Relaxed surfaces of Sb8S3 (R-3m)

Miller indices refer to the conventional cell with roughly a = 4.2 Å, c = 62.4 Å. A slab's termination, or an adsorbate's site, needn't be the most stable one. Unless it was free, the lattice is the bulk crystal's, which may come from another functional.

A (01-18) slab with CO added as an adsorbate (1 C, 1 O, 18 S and 48 Sb atoms), relaxed in RPBE with the first 43 atoms held:
68
Lattice="8.2892 0 0 0 22.8492 0 0 0 24.0576" pbc="T T F"
S 8.033 0.048 6.108
S 2.617 1.963 6.121
Sb 1.987 20.852 6.718
S 6.431 3.169 6.844
Sb 5.795 22.057 6.784
S 0.074 19.224 6.97
S 3.975 19.229 6.962
Sb 4.152 14.852 7.304
Sb 8.271 14.866 7.299
Sb 0.392 2.005 7.519
Sb 0.001 10.213 7.497
Sb 4.159 10.218 7.521
Sb 2.064 12.139 7.505
Sb 2.078 16.89 7.532
Sb 6.205 16.91 7.524
Sb 6.225 12.164 7.569
Sb 4.531 1.798 7.754
Sb 6.259 7.407 7.926
Sb 0.103 5.492 8.034
Sb 4.162 5.514 8.007
Sb 2.125 7.509 7.975
S 2.072 21.346 9.149
S 6.217 21.346 9.149
Sb 0 19.331 9.538
Sb 4.145 19.331 9.538
Sb 0 14.91 10.133
Sb 4.145 14.91 10.133
S 2.072 17.609 10.061
S 6.217 17.609 10.061
Sb 2.072 12.936 10.54
Sb 6.217 12.936 10.54
Sb 0 10.155 10.575
Sb 4.145 10.155 10.575
Sb 0 5.402 11.017
Sb 4.145 5.402 11.017
Sb 2.072 8.183 10.983
Sb 6.217 8.183 10.983
Sb 2.072 3.429 11.425
Sb 6.217 3.429 11.425
S 0 0.73 11.497
S 4.145 0.73 11.497
Sb 2.072 21.856 12.02
Sb 6.217 21.856 12.02
S 0.027 19.847 12.516
S 4.08 19.825 12.499
Sb 2 12.798 13.525
Sb 8.25 10.83 13.615
Sb 4.131 10.901 13.633
Sb 6.207 12.823 13.553
Sb 4.154 1.475 14.029
Sb 8.284 1.493 14.021
Sb 4.145 6.227 14.002
Sb 0.026 6.251 14.103
Sb 2.082 8.176 14.079
Sb 6.214 8.157 14.056
Sb 2.086 3.515 14.261
Sb 6.21 3.523 14.253
Sb 5.53 16.504 14.442
Sb 1.951 16.211 14.623
S 1.999 22.042 14.596
S 6.36 22.065 14.585
Sb 4.413 19.31 14.921
Sb 0.057 20.444 14.907
S 2.224 18.474 15.715
S 3.88 15.3 15.867
C 0.222 15.649 16.053
S 7.255 17.076 16.148
O 0.085 14.618 16.639

A (01-18) slab with CO added as an adsorbate (1 C, 1 O, 18 S and 48 Sb atoms), relaxed in RPBE with the first 43 atoms held:
68
Lattice="8.2892 0 0 0 22.8492 0 0 0 24.0576" pbc="T T F"
S 8.033 0.048 6.108
S 2.617 1.963 6.121
Sb 1.987 20.852 6.718
S 6.431 3.169 6.844
Sb 5.795 22.057 6.784
S 0.074 19.224 6.97
S 3.975 19.229 6.962
Sb 4.152 14.852 7.304
Sb 8.271 14.866 7.299
Sb 0.392 2.005 7.519
Sb 0.001 10.213 7.497
Sb 4.159 10.218 7.521
Sb 2.064 12.139 7.505
Sb 2.078 16.89 7.532
Sb 6.205 16.91 7.524
Sb 6.225 12.164 7.569
Sb 4.531 1.798 7.754
Sb 6.259 7.407 7.926
Sb 0.103 5.492 8.034
Sb 4.162 5.514 8.007
Sb 2.125 7.509 7.975
S 2.072 21.346 9.149
S 6.217 21.346 9.149
Sb 0 19.331 9.538
Sb 4.145 19.331 9.538
Sb 0 14.91 10.133
Sb 4.145 14.91 10.133
S 2.072 17.609 10.061
S 6.217 17.609 10.061
Sb 2.072 12.936 10.54
Sb 6.217 12.936 10.54
Sb 0 10.155 10.575
Sb 4.145 10.155 10.575
Sb 0 5.402 11.017
Sb 4.145 5.402 11.017
Sb 2.072 8.183 10.983
Sb 6.217 8.183 10.983
Sb 2.072 3.429 11.425
Sb 6.217 3.429 11.425
S 0 0.73 11.497
S 4.145 0.73 11.497
Sb 2.072 21.856 12.02
Sb 6.217 21.856 12.02
S 0.035 19.842 12.489
S 4.126 19.94 12.654
Sb 2.059 12.788 13.533
Sb 6.194 12.782 13.544
Sb 4.132 10.845 13.613
Sb 8.281 10.84 13.642
Sb -0.001 1.491 14.003
Sb 4.153 1.484 14.023
Sb 4.158 6.23 14.007
Sb 0.017 6.241 14.096
Sb 2.078 8.163 14.073
Sb 6.226 8.164 14.053
Sb 2.093 3.518 14.261
Sb 6.204 3.533 14.255
S 1.903 22.097 14.574
S 6.409 22.076 14.628
Sb 5.622 16.181 14.838
Sb 2.743 16.172 14.872
Sb 8.279 20.315 14.91
Sb 4.154 20.124 15.162
S 2.331 18.454 15.79
S 6.012 18.477 15.759
S 4.209 15.215 16.619
C 0.043 15.033 18.327
O 0.03 14.956 19.463

A (01-18) slab with C added as an adsorbate (1 C, 18 S and 48 Sb atoms), relaxed in RPBE with the first 43 atoms held:
67
Lattice="8.2892 0 0 0 22.8492 0 0 0 24.0576" pbc="T T F"
S 8.033 0.048 6.108
S 2.617 1.963 6.121
Sb 1.987 20.852 6.718
S 6.431 3.169 6.844
Sb 5.795 22.057 6.784
S 0.074 19.224 6.97
S 3.975 19.229 6.962
Sb 4.152 14.852 7.304
Sb 8.271 14.866 7.299
Sb 0.392 2.005 7.519
Sb 0.001 10.213 7.497
Sb 4.159 10.218 7.521
Sb 2.064 12.139 7.505
Sb 2.078 16.89 7.532
Sb 6.205 16.91 7.524
Sb 6.225 12.164 7.569
Sb 4.531 1.798 7.754
Sb 6.259 7.407 7.926
Sb 0.103 5.492 8.034
Sb 4.162 5.514 8.007
Sb 2.125 7.509 7.975
S 2.072 21.346 9.149
S 6.217 21.346 9.149
Sb 0 19.331 9.538
Sb 4.145 19.331 9.538
Sb 0 14.91 10.133
Sb 4.145 14.91 10.133
S 2.072 17.609 10.061
S 6.217 17.609 10.061
Sb 2.072 12.936 10.54
Sb 6.217 12.936 10.54
Sb 0 10.155 10.575
Sb 4.145 10.155 10.575
Sb 0 5.402 11.017
Sb 4.145 5.402 11.017
Sb 2.072 8.183 10.983
Sb 6.217 8.183 10.983
Sb 2.072 3.429 11.425
Sb 6.217 3.429 11.425
S 0 0.73 11.497
S 4.145 0.73 11.497
Sb 2.072 21.856 12.02
Sb 6.217 21.856 12.02
S 0.114 19.841 12.473
S 4.156 19.853 12.479
Sb 2.065 12.853 13.549
Sb 4.127 10.887 13.62
Sb 8.27 10.897 13.62
Sb 6.181 12.841 13.563
Sb 4.146 1.459 14.021
Sb 8.288 1.455 14.031
Sb 4.153 6.257 14.008
Sb 0.02 6.218 14.09
Sb 2.066 8.167 14.075
Sb 6.235 8.168 14.051
Sb 2.061 3.493 14.262
Sb 6.222 3.493 14.256
Sb 6.783 16.819 14.304
S 2.165 21.971 14.617
S 6.068 21.994 14.63
Sb 8.095 19.386 14.929
Sb 4.124 20.38 14.888
S 0.302 15.516 15.567
C 1.779 16.43 15.61
Sb 3.51 15.228 15.775
S 1.859 18.157 15.795
S 5.168 17.083 16.152

A (01-18) slab with C added as an adsorbate (1 C, 18 S and 48 Sb atoms), relaxed in RPBE with the first 43 atoms held:
67
Lattice="8.2892 0 0 0 22.8492 0 0 0 24.0576" pbc="T T F"
S 8.033 0.048 6.108
S 2.617 1.963 6.121
Sb 1.987 20.852 6.718
S 6.431 3.169 6.844
Sb 5.795 22.057 6.784
S 0.074 19.224 6.97
S 3.975 19.229 6.962
Sb 4.152 14.852 7.304
Sb 8.271 14.866 7.299
Sb 0.392 2.005 7.519
Sb 0.001 10.213 7.497
Sb 4.159 10.218 7.521
Sb 2.064 12.139 7.505
Sb 2.078 16.89 7.532
Sb 6.205 16.91 7.524
Sb 6.225 12.164 7.569
Sb 4.531 1.798 7.754
Sb 6.259 7.407 7.926
Sb 0.103 5.492 8.034
Sb 4.162 5.514 8.007
Sb 2.125 7.509 7.975
S 2.072 21.346 9.149
S 6.217 21.346 9.149
Sb 0 19.331 9.538
Sb 4.145 19.331 9.538
Sb 0 14.91 10.133
Sb 4.145 14.91 10.133
S 2.072 17.609 10.061
S 6.217 17.609 10.061
Sb 2.072 12.936 10.54
Sb 6.217 12.936 10.54
Sb 0 10.155 10.575
Sb 4.145 10.155 10.575
Sb 0 5.402 11.017
Sb 4.145 5.402 11.017
Sb 2.072 8.183 10.983
Sb 6.217 8.183 10.983
Sb 2.072 3.429 11.425
Sb 6.217 3.429 11.425
S 0 0.73 11.497
S 4.145 0.73 11.497
Sb 2.072 21.856 12.02
Sb 6.217 21.856 12.02
S 8.225 19.85 12.404
S 4.067 19.869 12.47
Sb 6.328 12.847 13.52
Sb 0.148 10.947 13.645
Sb 4.227 10.943 13.613
Sb 2.216 13.04 13.655
Sb 0.071 1.361 14.017
Sb 4.134 1.433 14.02
Sb 4.192 6.175 13.992
Sb 8.284 6.219 14.004
Sb 2.058 8.127 14.025
Sb 6.188 8.193 13.985
Sb 6.223 3.487 14.241
Sb 2.081 3.484 14.252
S 1.974 22.18 14.44
S 6.339 21.962 14.65
Sb 7.823 19.887 14.917
Sb 4.258 19.821 15.018
Sb 1.521 16.257 15.05
C 6.076 18.647 15.185
S 2.781 14.289 15.848
S 2.697 18.111 16.171
Sb 5.853 16.946 16.297
S 8.088 16.027 16.822

A (01-18) slab with N added as an adsorbate (1 N, 18 S and 48 Sb atoms), relaxed in RPBE with the first 43 atoms held:
67
Lattice="8.2892 0 0 0 22.8492 0 0 0 24.0576" pbc="T T F"
S 8.033 0.048 6.108
S 2.617 1.963 6.121
Sb 1.987 20.852 6.718
S 6.431 3.169 6.844
Sb 5.795 22.057 6.784
S 0.074 19.224 6.97
S 3.975 19.229 6.962
Sb 4.152 14.852 7.304
Sb 8.271 14.866 7.299
Sb 0.392 2.005 7.519
Sb 0.001 10.213 7.497
Sb 4.159 10.218 7.521
Sb 2.064 12.139 7.505
Sb 2.078 16.89 7.532
Sb 6.205 16.91 7.524
Sb 6.225 12.164 7.569
Sb 4.531 1.798 7.754
Sb 6.259 7.407 7.926
Sb 0.103 5.492 8.034
Sb 4.162 5.514 8.007
Sb 2.125 7.509 7.975
S 2.072 21.346 9.149
S 6.217 21.346 9.149
Sb 0 19.331 9.538
Sb 4.145 19.331 9.538
Sb 0 14.91 10.133
Sb 4.145 14.91 10.133
S 2.072 17.609 10.061
S 6.217 17.609 10.061
Sb 2.072 12.936 10.54
Sb 6.217 12.936 10.54
Sb 0 10.155 10.575
Sb 4.145 10.155 10.575
Sb 0 5.402 11.017
Sb 4.145 5.402 11.017
Sb 2.072 8.183 10.983
Sb 6.217 8.183 10.983
Sb 2.072 3.429 11.425
Sb 6.217 3.429 11.425
S 0 0.73 11.497
S 4.145 0.73 11.497
Sb 2.072 21.856 12.02
Sb 6.217 21.856 12.02
S 4.164 19.739 12.532
S 0.098 19.809 12.542
Sb 6.256 17.308 13.37
Sb 2.074 12.832 13.535
Sb 6.204 12.825 13.543
Sb 2.06 17.198 13.468
Sb 4.131 10.849 13.61
Sb 8.287 10.865 13.558
S 8.238 15.663 13.752
Sb 0.019 1.442 14.037
Sb 4.091 1.41 14.032
Sb 4.165 6.221 14.009
Sb 8.279 6.185 14.032
Sb 6.225 8.165 14.046
Sb 2.064 8.139 14.057
S 4.2 15.91 14.148
Sb 6.205 3.49 14.248
Sb 2.058 3.499 14.258
S 2.135 22.098 14.448
S 6.138 22.048 14.6
N 6.395 18.639 15.002
Sb 4.708 19.928 15.005
Sb 8.171 19.851 15.083
S 1.746 18.202 15.676

A (02-27) slab (36 S and 96 Sb atoms), relaxed in r2SCAN+D4 with the first 50 atoms held:
132
Lattice="8.2892 0 0 2.0723 42.3323 0 0 0 24.838" pbc="T T F"
S 4.145 0.531 10.658
S 8.289 0.531 10.658
S 2.072 18.681 10.66
S 6.217 18.681 10.66
S 4.145 36.83 10.661
S 8.289 36.83 10.661
Sb 4.145 25.795 10.875
Sb 8.289 25.795 10.875
Sb 2.072 8.812 11.109
Sb 6.217 8.812 11.109
Sb 2.072 34.165 11.344
Sb 6.217 34.165 11.344
Sb 4.145 16.831 11.507
Sb 8.289 16.831 11.507
Sb 4.145 41.341 11.572
Sb 8.289 41.341 11.572
Sb 2.072 24.008 11.735
Sb 6.217 24.008 11.735
Sb 4.145 7.028 11.97
Sb 8.289 7.028 11.97
Sb 4.145 32.378 12.204
Sb 8.289 32.378 12.204
S 2.072 15.309 12.42
S 6.217 15.309 12.42
S 4.145 21.342 12.418
S 8.289 21.342 12.418
S 2.072 39.492 12.419
S 6.217 39.492 12.419
Sb 2.072 4.273 12.634
Sb 6.217 4.273 12.634
Sb 2.072 29.623 12.868
Sb 6.217 29.623 12.868
Sb 4.145 12.643 13.103
Sb 8.289 12.643 13.103
Sb 2.072 19.82 13.331
Sb 6.217 19.82 13.331
Sb 4.145 37.643 13.266
Sb 8.289 37.643 13.266
Sb 4.145 2.487 13.494
Sb 8.289 2.487 13.494
Sb 4.145 27.839 13.729
Sb 8.289 27.839 13.729
Sb 2.072 10.857 13.963
Sb 6.217 10.857 13.963
S 4.145 17.971 14.178
S 8.289 17.971 14.178
S 2.072 36.12 14.18
S 6.217 36.12 14.18
S 4.145 42.153 14.177
S 8.289 42.153 14.177
Sb 2.075 27.22 7.299
Sb 6.21 27.221 7.302
S 4.177 19.439 7.425
S 2.077 1.261 7.565
S 6.222 1.26 7.566
Sb 8.294 10.135 7.664
Sb 4.202 10.178 7.664
Sb 2.55 17.787 7.98
Sb 4.143 25.387 7.984
Sb 8.287 25.398 7.981
Sb 2.106 8.295 8.241
Sb 6.228 8.263 8.241
Sb 6.2 42.238 8.176
Sb 10.344 42.238 8.176
Sb 4.146 35.788 8.33
Sb 8.29 35.788 8.33
Sb 6.308 17.591 8.41
Sb 2.072 33.783 8.538
Sb 6.216 33.783 8.538
Sb 6.204 12.904 8.808
S 4.234 16.125 8.8
Sb 2.05 13.186 9.055
Sb 4.144 5.565 9.325
Sb 8.311 5.573 9.323
S 7.92 15.818 9.303
S 4.15 40.155 9.333
S 8.294 40.155 9.333
S 6.233 22.326 9.44
S 2.029 22.36 9.433
Sb 4.144 30.746 9.408
Sb 8.29 30.744 9.404
Sb 2.08 3.662 9.8
Sb 6.229 3.682 9.79
Sb 2.072 28.836 9.831
Sb 6.217 28.838 9.832
Sb 2.052 38.434 9.806
Sb 6.197 38.434 9.806
Sb 4.134 20.739 9.874
Sb 8.318 20.884 9.911
Sb 8.296 11.615 10.198
Sb 4.101 11.651 10.214
Sb 2.116 25 14.624
Sb 6.21 25.036 14.64
Sb 6.188 15.768 14.927
Sb 4.145 7.816 15.007
Sb 8.289 7.813 15.006
Sb 2.083 15.912 14.964
Sb 4.137 32.989 15.038
Sb 8.277 32.969 15.048
Sb 2.092 40.55 15.032
Sb 6.237 40.55 15.032
Sb 2.073 5.905 15.43
Sb 6.216 5.907 15.434
S 4.188 14.291 15.405
S 8.273 14.325 15.398
S 6.586 20.834 15.535
Sb 2.072 31.087 15.513
Sb 6.195 31.079 15.515
S 4.139 38.829 15.505
S 8.284 38.829 15.505
Sb 4.167 23.466 15.783
S 1.982 20.527 16.038
Sb 8.303 23.748 16.03
Sb 4.145 2.869 16.3
Sb 8.29 2.869 16.3
Sb 8.198 19.06 16.428
Sb 2.071 0.863 16.508
Sb 6.216 0.864 16.508
Sb 4.111 28.356 16.597
Sb 8.278 28.388 16.597
Sb 2.09 36.746 16.662
Sb 6.235 36.746 16.662
Sb 2.074 11.265 16.854
Sb 6.219 11.254 16.857
Sb 3.667 18.865 16.858
Sb 2.015 26.474 17.174
Sb 6.212 26.516 17.174
S 4.139 35.391 17.273
S 8.284 35.392 17.272
S 2.039 17.213 17.413
Sb 4.142 9.431 17.539
Sb 8.296 9.43 17.536

A (02-27) slab (36 S and 96 Sb atoms), relaxed in r2SCAN+D4 with the first 50 atoms held:
132
Lattice="8.2892 0 0 2.0723 42.3323 0 0 0 24.838" pbc="T T F"
S 4.145 0.531 10.658
S 8.289 0.531 10.658
S 2.072 18.681 10.66
S 6.217 18.681 10.66
S 4.145 36.83 10.661
S 8.289 36.83 10.661
Sb 4.145 25.795 10.875
Sb 8.289 25.795 10.875
Sb 2.072 8.812 11.109
Sb 6.217 8.812 11.109
Sb 2.072 34.165 11.344
Sb 6.217 34.165 11.344
Sb 4.145 16.831 11.507
Sb 8.289 16.831 11.507
Sb 4.145 41.341 11.572
Sb 8.289 41.341 11.572
Sb 2.072 24.008 11.735
Sb 6.217 24.008 11.735
Sb 4.145 7.028 11.97
Sb 8.289 7.028 11.97
Sb 4.145 32.378 12.204
Sb 8.289 32.378 12.204
S 2.072 15.309 12.42
S 6.217 15.309 12.42
S 4.145 21.342 12.418
S 8.289 21.342 12.418
S 2.072 39.492 12.419
S 6.217 39.492 12.419
Sb 2.072 4.273 12.634
Sb 6.217 4.273 12.634
Sb 2.072 29.623 12.868
Sb 6.217 29.623 12.868
Sb 4.145 12.643 13.103
Sb 8.289 12.643 13.103
Sb 2.072 19.82 13.331
Sb 6.217 19.82 13.331
Sb 4.145 37.643 13.266
Sb 8.289 37.643 13.266
Sb 4.145 2.487 13.494
Sb 8.289 2.487 13.494
Sb 4.145 27.839 13.729
Sb 8.289 27.839 13.729
Sb 2.072 10.857 13.963
Sb 6.217 10.857 13.963
S 4.145 17.971 14.178
S 8.289 17.971 14.178
S 2.072 36.12 14.18
S 6.217 36.12 14.18
S 4.145 42.153 14.177
S 8.289 42.153 14.177
Sb 2.076 27.218 7.324
Sb 6.213 27.211 7.316
S 3.954 19.513 7.411
S 2.118 1.279 7.56
S 6.262 1.278 7.562
Sb 8.278 10.142 7.679
Sb 4.187 10.187 7.669
Sb 4.145 25.374 7.997
Sb 8.289 25.385 7.995
Sb 2.494 17.834 8.142
Sb 2.091 8.303 8.249
Sb 6.376 17.475 8.249
Sb 6.149 42.247 8.174
Sb 10.293 42.247 8.175
Sb 6.22 8.266 8.251
Sb 4.156 35.8 8.325
Sb 8.301 35.801 8.324
Sb 2.076 33.797 8.534
Sb 6.222 33.796 8.534
Sb 6.228 12.965 8.806
S 4.299 16.134 8.874
Sb 2.069 13.21 9.02
S 7.915 15.838 9.149
Sb 4.136 5.568 9.327
Sb 8.306 5.577 9.326
S 4.181 40.172 9.32
S 8.325 40.172 9.32
S 6.252 22.306 9.395
Sb 4.155 30.739 9.387
Sb 8.292 30.736 9.384
S 2.024 22.398 9.509
Sb 2.073 3.661 9.802
Sb 6.224 3.684 9.789
Sb 2.078 28.847 9.834
Sb 6.222 28.838 9.831
Sb 1.949 38.438 9.803
Sb 6.094 38.44 9.803
Sb 4.242 20.706 9.889
Sb 8.33 20.87 9.914
Sb 4.12 11.68 10.18
Sb 8.316 11.656 10.195
Sb 6.19 24.995 14.643
Sb 2.097 24.971 14.658
Sb 6.176 15.781 14.924
Sb 1.975 15.946 14.949
Sb 4.139 7.805 15.004
Sb 8.284 7.814 15.007
Sb 4.144 32.991 15.036
Sb 8.282 32.968 15.049
Sb 2.195 40.544 15.035
Sb 6.34 40.545 15.035
S 4.193 14.254 15.329
S 8.254 14.345 15.443
Sb 2.062 5.912 15.451
Sb 6.214 5.915 15.454
Sb 2.081 31.083 15.51
Sb 6.2 31.074 15.512
S 4.108 38.812 15.518
S 8.253 38.812 15.518
S 6.591 20.813 15.689
Sb 4.148 23.442 15.818
S 1.918 20.517 15.964
Sb 8.278 23.686 16.032
Sb 4.141 2.855 16.304
Sb 8.284 2.855 16.304
Sb 2.06 0.852 16.513
Sb 6.205 0.85 16.514
Sb 8.131 19.177 16.589
Sb 4.126 28.349 16.589
Sb 8.286 28.385 16.587
Sb 3.723 18.817 16.696
Sb 2.14 36.737 16.664
Sb 6.285 36.737 16.663
Sb 2.072 11.277 16.841
Sb 6.217 11.267 16.843
Sb 2.03 26.464 17.169
Sb 6.229 26.509 17.159
S 4.098 35.372 17.278
S 8.244 35.373 17.276
S 2.263 17.138 17.427
Sb 4.141 9.433 17.514
Sb 8.293 9.44 17.522

A (1 2 -3 14) slab (27 S and 72 Sb atoms), relaxed in r2SCAN+D4 with the first 35 atoms held:
99
Lattice="10.9655 0 0 0 21.6922 0 0 0 25.93" pbc="T T F"
Sb 1.567 7.848 11.005
Sb 10.182 9.489 11.033
Sb 7.833 12.078 11.35
Sb 5.483 13.723 11.379
Sb 0.783 17.611 11.62
S 4.7 0.716 11.665
S 3.133 16.225 11.67
S 9.399 19.317 11.667
Sb 7.049 21.022 11.715
Sb 2.35 3.218 11.956
Sb 0 4.863 11.985
Sb 8.616 7.452 12.302
Sb 6.266 9.093 12.33
Sb 3.916 11.682 12.648
Sb 1.567 13.327 12.676
Sb 7.833 17.215 12.917
S 0.783 0.32 12.963
S 10.182 15.829 12.967
S 5.483 18.921 12.965
Sb 3.133 20.626 13.013
Sb 9.399 2.822 13.254
Sb 7.049 4.467 13.283
Sb 4.7 7.056 13.6
Sb 2.35 8.697 13.628
Sb 0 11.286 13.945
Sb 8.616 12.931 13.974
Sb 3.916 16.819 14.215
S 6.266 15.433 14.265
S 1.567 18.525 14.263
Sb 10.182 20.23 14.31
S 7.833 21.617 14.26
Sb 5.483 2.426 14.551
Sb 3.133 4.071 14.58
Sb 0.783 6.66 14.897
Sb 9.399 8.301 14.925
Sb 8.593 12.322 7.156
Sb 6.665 14.408 7.482
Sb 6.933 9.952 7.617
Sb 1.348 10.788 7.841
Sb 1.89 18.035 7.837
Sb 2.351 13.569 7.974
S 5.412 1.68 8.088
S 10.27 20.324 8.073
Sb 7.647 0.591 8.236
Sb 3.764 5.828 8.222
S 3.879 16.744 8.239
Sb 1.079 6.667 8.262
Sb 9.42 8.819 8.335
Sb 4.92 12.567 8.786
S 1.934 1.324 9.026
S 6.744 20.097 8.961
Sb 8.919 18.636 9.15
Sb 4.001 0.04 9.238
Sb 10.359 4.516 9.212
S 0.323 16.777 9.257
Sb 5.332 8.262 9.433
Sb 8.856 14.025 9.412
Sb 8.088 6.258 9.62
Sb 3.138 10.006 9.949
Sb 0.6 12.649 9.995
Sb 0.329 21.448 10.221
Sb 4.716 17.819 10.412
S 2.117 19.674 10.437
S 8.341 1.242 10.534
Sb 6.434 3.949 10.54
S 6.809 16.562 10.558
Sb 4.042 5.388 10.998
Sb 6.924 10.761 14.932
Sb 4.531 12.2 15.39
S 2.624 14.907 15.396
S 4.157 21.279 15.372
S 8.849 18.167 15.493
Sb 6.25 20.022 15.518
Sb 10.637 16.393 15.709
Sb 10.366 3.5 15.935
Sb 7.827 6.143 15.981
Sb 2.877 9.891 16.31
Sb 2.109 2.124 16.518
Sb 5.633 7.887 16.497
Sb 0.607 11.633 16.718
Sb 6.965 16.109 16.693
S 10.642 21.064 16.673
Sb 2.046 19.205 16.78
S 9.031 14.825 16.904
S 4.221 17.744 16.969
Sb 6.046 3.582 17.144
Sb 1.545 7.33 17.595
Sb 9.886 9.482 17.668
Sb 7.202 10.321 17.708
Sb 3.318 15.558 17.694
S 7.087 21.098 17.691
S 5.554 14.469 17.842
S 0.695 17.517 17.857
Sb 8.615 2.58 17.956
Sb 9.617 5.362 18.089
Sb 9.076 19.806 18.093
Sb 4.033 6.197 18.313
Sb 4.301 1.741 18.448
Sb 2.372 3.828 18.774

A (1 2 -3 14) slab (39 S and 104 Sb atoms), relaxed in r2SCAN+D4 with the first 35 atoms held:
143
Lattice="10.9655 0 0 0 21.6922 0 0 0 31.1203" pbc="T T F"
Sb 4.7 7.056 13.6
Sb 2.35 8.697 13.628
Sb 0 11.286 13.945
Sb 8.616 12.931 13.974
Sb 3.916 16.819 14.215
S 6.266 15.433 14.265
S 1.567 18.525 14.263
Sb 10.182 20.23 14.31
S 7.833 21.617 14.26
Sb 5.483 2.426 14.551
Sb 3.133 4.071 14.58
Sb 0.783 6.66 14.897
Sb 9.399 8.301 14.925
Sb 7.049 10.89 15.243
Sb 4.7 12.535 15.272
Sb 0 16.423 15.513
S 2.35 15.037 15.562
S 8.616 18.129 15.56
Sb 6.266 19.834 15.608
S 3.916 21.221 15.558
Sb 1.567 2.031 15.849
Sb 10.182 3.675 15.878
Sb 7.833 6.264 16.195
Sb 5.483 7.905 16.223
Sb 3.133 10.494 16.54
Sb 0.783 12.139 16.569
Sb 7.049 16.027 16.81
S 9.399 14.641 16.86
S 4.7 17.733 16.858
Sb 2.35 19.438 16.905
S 0 20.825 16.856
Sb 8.616 1.635 17.146
Sb 6.266 3.279 17.175
Sb 3.916 5.868 17.492
Sb 1.567 7.509 17.521
Sb 8.667 12.506 7.035
Sb 7.053 10.13 7.508
Sb 6.638 14.455 7.52
Sb 1.322 10.745 7.69
Sb 2.362 13.498 7.877
S 10.359 20.424 7.988
S 5.453 1.74 8.085
Sb 3.689 5.632 8.106
Sb 1.028 6.547 8.112
Sb 7.683 0.691 8.246
Sb 1.897 18.348 8.172
Sb 9.423 8.826 8.269
S 4.025 17.122 8.383
Sb 4.934 12.448 8.663
S 6.802 20.131 8.73
S 2.007 1.284 8.928
Sb 8.861 18.675 8.939
Sb 5.247 8.147 9.036
S 0.338 16.691 9.12
Sb 4.095 0.043 9.221
Sb 10.408 4.453 9.252
Sb 8.049 6.132 9.348
Sb 8.816 14.02 9.425
Sb 3.124 9.934 9.774
Sb 0.615 12.572 9.89
Sb 0.345 21.457 10.088
S 2.064 19.6 10.346
S 8.359 1.156 10.596
S 6.837 16.647 10.572
Sb 4.731 17.887 10.603
Sb 6.443 4.044 10.663
Sb 3.984 5.433 10.905
Sb 1.479 7.853 10.853
Sb 10.105 9.549 10.938
Sb 7.799 12.001 11.31
Sb 5.39 13.494 11.28
S 9.507 19.19 11.309
S 4.795 0.71 11.611
Sb 0.472 17.362 11.566
Sb 6.08 8.878 11.819
S 3.313 16.195 11.786
Sb 6.983 21.101 11.8
Sb 2.393 3.266 11.923
Sb 0.097 4.957 12.026
Sb 8.533 7.384 12.021
S 9.84 15.635 12.489
Sb 1.643 13.167 12.568
Sb 3.94 11.492 12.698
Sb 7.796 17.144 12.906
S 0.851 0.237 13.225
Sb 9.432 2.921 13.245
Sb 2.969 20.541 13.291
Sb 7.108 4.581 13.413
S 5.506 18.926 13.414
Sb 10.123 9.984 17.707
S 0.76 17.331 17.707
Sb 3.297 15.716 17.829
Sb 7.799 11.644 17.875
S 5.415 14.329 17.896
Sb 9.436 19.113 18.215
Sb 2.326 3.073 18.422
Sb 4.623 1.398 18.553
S 7.391 20.623 18.631
Sb 8.698 7.181 19.1
Sb 6.169 9.609 19.095
Sb 3.873 11.299 19.197
Sb 0.186 5.688 19.301
Sb 10.249 15.157 19.32
S 2.953 20.063 19.334
S 1.471 13.855 19.509
Sb 5.794 18.895 19.555
Sb 0.876 1.071 19.841
Sb 9.432 2.564 19.81
S 7.725 17.068 19.812
Sb 7.126 5.017 20.183
Sb 2.282 9.133 20.215
Sb 4.787 6.713 20.267
Sb 10.789 10.522 20.458
S 8.872 13.41 20.524
Sb 1.535 18.37 20.517
S 10.394 19.61 20.548
S 4.202 16.657 20.774
Sb 5.921 14.801 21.032
Sb 5.651 1.993 21.23
Sb 3.142 4.631 21.346
Sb 8.415 0.546 21.696
Sb 9.183 8.434 21.773
Sb 6.823 10.112 21.868
Sb 2.171 14.523 21.899
S 5.928 19.567 22.001
Sb 1.019 6.418 22.085
S 4.259 13.281 22.193
Sb 8.371 17.583 22.182
S 10.43 16.126 22.391
Sb 1.332 2.118 22.458
S 2.241 19.136 22.737
Sb 7.808 5.739 22.851
Sb 9.549 13.874 22.874
Sb 4.369 17.909 22.949
Sb 5.238 8.018 23.009
Sb 2.577 8.934 23.014
S 0.813 12.826 23.035
S 6.872 15.834 23.133
Sb 3.904 1.068 23.243
Sb 4.944 3.82 23.43
Sb 10.594 0.11 23.6
Sb 10.179 4.436 23.613
Sb 8.564 2.059 24.085
